Relaxed surfaces of V2Ni6O9 (P-31m)

Miller indices refer to the conventional cell with roughly a = 5.1 Å, c = 7.2 Å. A slab's termination, or an adsorbate's site, needn't be the most stable one. Unless it was free, the lattice is the bulk crystal's, which may come from another functional.

A (2-1-12) slab (30 Ni, 45 O and 10 V atoms, net moment 20 μB), relaxed in r2SCAN:
85
Lattice="8.8054 0 0 0 8.8287 0 0 0 23.0801" pbc="T T F"
O 3.1 0 7.077
O 0.026 0 7.408
O 5.795 0 7.413
Ni 7.376 1.459 7.432
V 4.371 1.55 7.417
O 5.925 2.788 7.38
O 8.787 2.957 7.408
Ni 1.466 4.414 7.354
Ni 7.246 4.414 7.38
O 8.787 5.872 7.408
O 5.925 6.041 7.38
V 4.371 7.279 7.417
Ni 7.376 7.37 7.432
Ni 1.495 1.39 7.471
O 2.872 2.811 7.497
O 2.872 6.018 7.497
Ni 1.495 7.438 7.471
O 1.5 4.414 9.345
Ni 0.003 0 9.445
O 4.4 1.566 9.423
Ni 5.839 2.967 9.427
O 7.284 4.414 9.439
Ni 5.839 5.861 9.427
O 4.4 7.263 9.423
Ni 5.793 0 9.46
O 7.303 1.454 9.485
O 1.408 1.597 9.524
V 2.896 2.963 9.503
Ni 8.765 2.989 9.464
Ni 8.765 5.84 9.464
V 2.896 5.866 9.503
O 1.408 7.232 9.524
O 7.303 7.375 9.485
O 4.291 4.414 9.583
O 0.04 0 11.443
O 5.824 0 11.54
Ni 4.371 1.439 11.524
O 2.935 2.844 11.538
Ni 7.326 4.414 11.499
O 2.935 5.985 11.538
Ni 4.371 7.39 11.524
O 2.837 0 11.634
Ni 7.29 1.433 11.566
V 1.437 1.466 11.55
O 8.721 2.824 11.578
O 5.828 2.948 11.551
Ni 4.34 4.414 11.598
O 5.828 5.88 11.551
O 8.721 6.004 11.578
V 1.437 7.362 11.55
Ni 7.29 7.396 11.566
O 7.386 4.414 13.507
Ni 2.855 0 13.644
Ni 5.865 0 13.626
O 4.353 1.456 13.607
O 1.448 1.563 13.588
Ni 2.892 2.981 13.631
V 8.773 2.956 13.598
Ni 2.892 5.847 13.631
V 8.773 5.873 13.598
O 1.448 7.266 13.588
O 4.353 7.373 13.607
O 7.254 1.576 13.693
Ni 5.818 2.971 13.677
O 1.382 4.414 13.735
O 4.364 4.414 13.665
Ni 5.818 5.857 13.677
O 7.254 7.253 13.693
Ni 1.384 1.41 15.633
O 8.802 2.815 15.615
O 8.802 6.014 15.615
Ni 1.384 7.419 15.633
O 2.821 0 15.689
O 5.862 0 15.659
Ni 4.293 1.456 15.659
V 7.296 1.548 15.677
O 5.733 2.784 15.732
O 2.86 2.954 15.691
Ni 1.379 4.414 15.73
Ni 4.42 4.414 15.724
O 2.86 5.875 15.691
O 5.733 6.045 15.732
V 7.296 7.281 15.677
Ni 4.293 7.372 15.659
O 8.559 0 15.993
